Trigonal Mg2AgHg3 from first principles

Mg2AgHg3 was modelled from Mg2AuZn3 (R-3m; itself a constructed crystal) by replacing Au by Ag, then replacing Zn by Hg.

r2SCAN: meta-GGA DFT (our DFT code), gave the structure
HSE06: hybrid DFT (our DFT code), relaxed for itself
PBEsol: plane-wave DFT (our DFT code), relaxed for itself
PET-MAD-S 1.6: machine-learned potential, relaxed for itself

Computing times, on virtual CPUs of a shared AMD EPYC server
Method | k-points | One run
r2SCAN (our DFT code) | 9×9×9 | 67 s on 1 CPU
r2SCAN (VASP) | 9×9×9 | not given
PBEsol (our DFT code) | 9×9×9 | 43 s on 1 CPU
rSCAN (VASP) | 9×9×9 | not given
HSE06 (our DFT code) | 7×7×7 | 64 s on 6 CPUs
PET-MAD-S 1.6 | n/a | under 1 s on 1 CPU
One run is the wall time to compute the 6-atom cell from scratch, at fixed geometry with those k-points, plus any analysis of its bands, orbitals and charges, which differs between methods.

A machine-learned potential finds that this structure, once disturbed, distorts and gains at least 127 meV per atom. HSE06 tends to make a metal's bands too wide and its moments too large, so a GGA is often nearer to measurement. The density of states is a broadened average over interpolated bands, and can be 20% or more from the value at the Fermi level itself.

The crystal is trigonal (R-3m). Its primitive cell in POSCAR format:
Mg2AgHg3
1.0
2.8944 1.6711 4.5046
-2.8944 1.6711 4.5046
0 -3.3421 4.5046
Mg Hg Ag
2 3 1
Direct
0.3725 0.3725 0.3725
0.6275 0.6275 0.6275
0 0 0.5
0.5 0 0
0 0.5 0
0 0 0

At 0 K, r2SCAN finds it unstable, with imaginary vibration at the zone centre (down to 55i cm⁻¹). In r2SCAN it is unstable against its elements.

Method | Formation energy (eV/atom) | Volume per atom (Å³) | Bulk modulus (GPa) | Density of states within 0.4 eV of E_F (states/eV per atom)
r2SCAN | 0.028 | 21.79 | n/a | 0.30
HSE06 | −0.037 | 21.91 | n/a | 0.27
PBEsol | −0.068 | 21.30 | 64 | 0.31
PET-MAD-S 1.6 | 0.039 | 21.81 | n/a | n/a

It has no band gap in r2SCAN. It has none in HSE06 either. Local-orbital PBEsol in the program SIESTA disagrees on the formation energy, giving −0.289 eV/atom. BEEF-vdW in the program VASP disagrees on the volume per atom, giving 24.49 Å³.